Relaxed surfaces of ZrSiAl2 (Pmma)

Miller indices refer to the conventional cell with roughly a = 3.8 Å, b = 3.8 Å, c = 9.5 Å. A slab's termination, or an adsorbate's site, needn't be the most stable one. Unless it was free, the lattice is the bulk crystal's, which may come from another functional.

A (001) slab (16 Al, 8 Si and 8 Zr atoms), relaxed in r2SCAN:
32
Lattice="5.443 0 0 -0.0586 5.4427 0 0 0 31.4929" pbc="T T F"
Al 2.391 1.674 7.635
Al 4.322 5.149 7.637
Al 5.11 2.434 7.654
Al 1.602 4.389 7.654
Zr 0.665 0.69 9.735
Zr 3.357 3.411 9.735
Si 3.386 0.689 10.277
Si 0.636 3.411 10.261
Si 4.721 2.035 11.93
Si 1.995 4.781 11.93
Zr 1.997 2.062 12.491
Zr 4.721 4.753 12.491
Al 0.671 0.683 14.649
Al 3.359 3.405 14.649
Al 3.391 0.682 14.729
Al 0.641 3.405 14.74
Al 4.74 2.041 16.719
Al 1.99 4.763 16.731
Al 2.021 2.04 16.811
Al 4.71 4.763 16.81
Zr 0.66 0.693 18.968
Zr 3.384 3.383 18.969
Si 3.385 0.664 19.53
Si 0.659 3.41 19.53
Si 4.745 2.034 21.199
Si 1.995 4.757 21.182
Zr 2.024 2.034 21.725
Zr 4.716 4.756 21.724
Al 1.059 0.297 23.823
Al 3.778 1.056 23.806
Al 0.271 3.012 23.806
Al 2.99 3.772 23.825

A (112) slab (20 Al, 10 Si and 10 Zr atoms), relaxed in r2SCAN:
40
Lattice="5.443 0 0 -0.0586 10.7289 0 0 0 24.7104" pbc="T T F"
Al 4.816 4.414 7.385
Al 2.093 4.463 7.438
Al 3.478 1.975 7.504
Si 4.773 9.638 7.477
Al 0.789 2.031 7.617
Zr 0.687 7.095 7.756
Si 3.433 7.649 7.754
Zr 2.075 10.08 7.88
Al 4.837 3.114 9.829
Al 2.095 3.182 9.854
Zr 3.472 5.727 9.851
Si 2.065 8.26 9.894
Al 0.709 0.646 9.954
Al 3.432 0.719 10.046
Si 0.746 6.184 10.225
Zr 4.759 8.797 10.185
Al 2.109 1.727 12.242
Zr 0.753 4.33 12.204
Si 4.784 6.927 12.21
Al 4.829 1.784 12.264
Al 3.424 10.01 12.447
Si 3.468 4.867 12.501
Zr 2.057 7.464 12.506
Al 0.7 10.068 12.468
Zr 3.494 2.998 14.526
Si 2.064 5.61 14.486
Al 4.879 0.346 14.664
Al 2.159 0.419 14.757
Si 0.744 3.535 14.816
Zr 4.781 6.067 14.859
Al 0.714 8.613 14.856
Al 3.415 8.68 14.882
Zr 0.734 1.714 16.83
Si 4.82 4.145 16.957
Zr 2.122 4.7 16.955
Al 2.02 9.764 17.093
Si 3.48 2.156 17.233
Al 4.775 9.82 17.207
Al 0.716 7.331 17.272
Al 3.436 7.381 17.326
